Relaxed surfaces of SnSO5 (P-1)

Miller indices refer to the conventional cell with roughly a = 5.3 Å, b = 5.3 Å, c = 12.7 Å, alpha = 89.5°, beta = 87.1°, gamma = 92.9°. A slab's termination, or an adsorbate's site, needn't be the most stable one. Unless it was free, the lattice is the bulk crystal's, which may come from another functional.

A (101) slab (60 O, 12 S and 12 Sn atoms), relaxed in r2SCAN:
84
Lattice="5.2489 0 0 -0.378 13.4613 0 0 0 31.02" pbc="T T F"
O 4.121 9.36 7.169
O 1.985 2.549 7.262
S 3.799 9.171 8.531
S 1.55 2.397 8.597
O 0.171 1.82 8.698
O 2.42 8.586 8.695
O 4.704 8.2 9.242
O 1.565 3.71 9.345
O 3.791 10.459 9.318
O 2.419 1.443 9.398
O 1.292 6.333 10.046
O 4.026 13.055 10.089
Sn 1.222 8.268 10.332
Sn 4.215 1.511 10.39
Sn 0.322 4.781 10.59
Sn -0.26 11.507 10.627
O 4.182 3.453 10.713
O 1.149 10.213 10.675
O 4.114 5.97 11.677
O 0.595 1.515 11.783
O 2.883 8.063 11.767
O 1.025 12.668 11.922
O 0.035 8.065 12.097
O 2.933 1.076 12.167
O 3.734 10.95 12.182
O 1.551 4.458 12.253
S 4.026 7.308 12.306
S 1.563 0.596 12.428
S 3.488 10.988 13.629
S 1.219 4.294 13.681
O 5.139 3.655 13.768
O 3.837 7.147 13.763
O 2.112 10.498 13.816
O 1.335 0.601 13.885
O 3.634 12.366 14.132
O 2.231 3.405 14.275
O 1.217 5.61 14.343
O 4.413 10.065 14.315
O 4.061 1.462 15.174
O 1.004 8.209 15.182
Sn 0 0 15.51
Sn 3.95 3.357 15.505
Sn -0.189 6.731 15.51
Sn 0.921 10.104 15.515
O 3.867 5.253 15.838
O 0.809 11.999 15.846
O 0.458 3.396 16.705
O 3.654 7.852 16.677
O 2.639 10.056 16.745
O 1.237 1.095 16.887
O 3.536 12.86 17.135
O 2.758 2.963 17.204
O 1.034 6.314 17.257
S 3.652 9.167 17.339
O -0.269 9.806 17.252
S 1.382 2.474 17.391
S 3.308 12.865 18.592
S 0.845 6.153 18.714
O 1.136 2.511 18.838
O 3.32 9.004 18.767
O 4.835 5.397 18.923
O 1.938 12.386 18.853
O 3.846 0.793 19.098
O 4.276 11.946 19.237
O 1.988 5.398 19.253
O 0.757 7.492 19.343
O 3.722 3.248 20.345
O 0.689 10.008 20.307
Sn 5.131 1.955 20.393
Sn 4.549 8.68 20.43
Sn 0.656 11.951 20.63
Sn 3.648 5.193 20.688
O 0.845 0.406 20.931
O 3.579 7.128 20.974
O 2.452 12.019 21.622
O 1.08 3.002 21.702
O 3.306 9.751 21.675
O 0.167 5.261 21.778
O 2.451 4.875 22.325
O 4.7 11.642 22.322
S 3.321 11.065 22.423
S 1.072 4.29 22.489
O 2.886 10.912 23.758
O 0.75 4.101 23.85
